Relaxed structures: Cd0.4375Mg0.5625S/MgSe on MgS0.75Te0.25(001)

Each layer is strained to the substrate's lattice, and an alloy is one quasirandom cell.

Bulk Cd0.4375Mg0.5625S, strained in its (001) plane (7 Cd, 9 Mg and 16 S atoms), relaxed in r2SCAN+rVV10:
32
Lattice="8.2703 0 0 0 8.2703 0 0 0 11.1437" pbc="T T T"
Mg 4.141 4.139 0.705
Mg 4.148 8.263 0.713
Cd 8.24 4.154 0.754
Cd 8.25 8.254 0.751
S 2.129 4.197 2.093
S 2.129 8.217 2.109
S 6.12 4.135 2.159
S 6.134 8.269 2.17
Cd 2.101 2.078 3.509
Mg 6.199 2.07 3.487
Mg 2.073 6.201 3.494
Mg 6.156 6.199 3.496
S 8.254 6.126 4.792
S 4.217 2.073 4.933
S 8.218 2.119 4.87
S 4.118 6.205 4.872
Mg 4.158 4.15 6.23
Cd 8.241 8.233 6.232
Mg 4.139 8.265 6.218
Mg 8.267 4.143 6.259
S 2.087 4.137 7.546
S 6.202 4.211 7.605
S 2.121 8.265 7.59
S 6.127 8.207 7.652
Cd 2.094 2.078 9.037
Cd 6.171 2.087 9.013
Cd 2.124 6.189 9.056
Mg 6.198 6.201 9.051
S 8.232 6.204 10.395
S 4.137 2.068 10.55
S 8.263 2.07 10.452
S 4.218 6.199 10.508

A superlattice of the two layers (10 Cd, 38 Mg, 24 S and 24 Se atoms), relaxed in r2SCAN:
96
Lattice="8.2703 0 0 0 8.2703 0 0 0 34.8533" pbc="T T T"
Mg 4.142 4.14 0.682
Cd 8.25 4.145 0.716
Mg 4.144 8.263 0.705
Cd 8.255 8.262 0.721
S 6.123 4.133 2.132
S 2.137 4.194 2.085
S 2.131 8.214 2.111
S 6.134 8.269 2.154
Cd 2.1 2.078 3.511
Mg 6.183 2.074 3.477
Mg 2.088 6.194 3.498
Mg 6.172 6.192 3.481
S 8.261 6.131 4.779
S 4.217 2.071 4.941
S 8.203 2.127 4.857
S 4.137 6.201 4.864
Mg 4.157 4.157 6.232
Mg 8.253 4.152 6.242
Cd 8.241 8.239 6.225
Mg 4.151 8.251 6.219
S 2.076 4.138 7.533
S 6.197 4.209 7.602
S 2.127 8.267 7.585
S 6.129 8.203 7.656
Cd 2.098 2.082 9.042
Cd 6.166 2.086 9.023
Mg 6.179 6.192 9.047
Cd 2.115 6.187 9.056
S 8.214 6.2 10.393
S 8.264 2.071 10.463
S 4.212 6.193 10.518
S 4.137 2.075 10.58
Mg 4.152 4.151 11.891
Cd 8.242 4.159 11.914
Cd 8.245 8.248 11.904
Mg 4.153 8.252 11.875
S 6.132 4.14 13.345
S 2.128 4.208 13.27
S 2.131 8.2 13.264
S 6.132 8.265 13.337
Cd 2.089 2.067 14.659
Mg 6.19 2.065 14.66
Mg 2.077 6.206 14.685
Mg 6.183 6.205 14.682
S 4.131 6.203 16.048
S 8.267 6.209 16.006
S 4.2 2.067 16.096
S 8.214 2.064 16.05
Mg 4.143 4.147 17.404
Mg 8.263 4.148 17.371
Mg 4.143 8.258 17.402
Mg 8.262 8.263 17.383
Se 2.058 4.137 18.884
Se 6.213 4.145 18.904
Se 2.06 8.268 18.884
Se 6.21 8.261 18.903
Mg 2.063 2.069 20.393
Mg 6.206 2.069 20.399
Mg 2.064 6.201 20.398
Mg 6.207 6.202 20.415
Se 0.001 2.067 21.913
Se 4.132 2.067 21.906
Se 0.005 6.203 21.92
Se 4.13 6.203 21.914
Mg 0.001 0.002 23.425
Mg 4.133 0.002 23.423
Mg 0.001 4.133 23.424
Mg 4.133 4.133 23.421
Se 2.067 0.001 24.936
Se 6.202 0 24.934
Se 2.067 4.135 24.935
Se 6.202 4.135 24.933
Mg 2.064 2.068 26.445
Mg 6.205 2.068 26.445
Mg 2.064 6.202 26.446
Mg 6.204 6.202 26.445
Se 4.134 2.068 27.948
Se 0 2.069 27.961
Se -0.001 6.202 27.963
Se 4.134 6.202 27.951
Mg 0 0.001 29.474
Mg 4.132 0.002 29.456
Mg 0.001 4.134 29.477
Mg 4.133 4.133 29.458
Se 2.076 0.003 30.978
Se 6.192 0.006 30.97
Se 2.077 4.132 30.982
Se 6.192 4.13 30.974
Mg 2.096 2.065 32.497
Mg 6.173 2.065 32.492
Mg 2.099 6.205 32.487
Mg 6.171 6.205 32.472
Se 8.268 2.066 33.948
Se 8.262 6.205 33.924
Se 4.136 2.06 34.044
Se 4.143 6.209 34.027
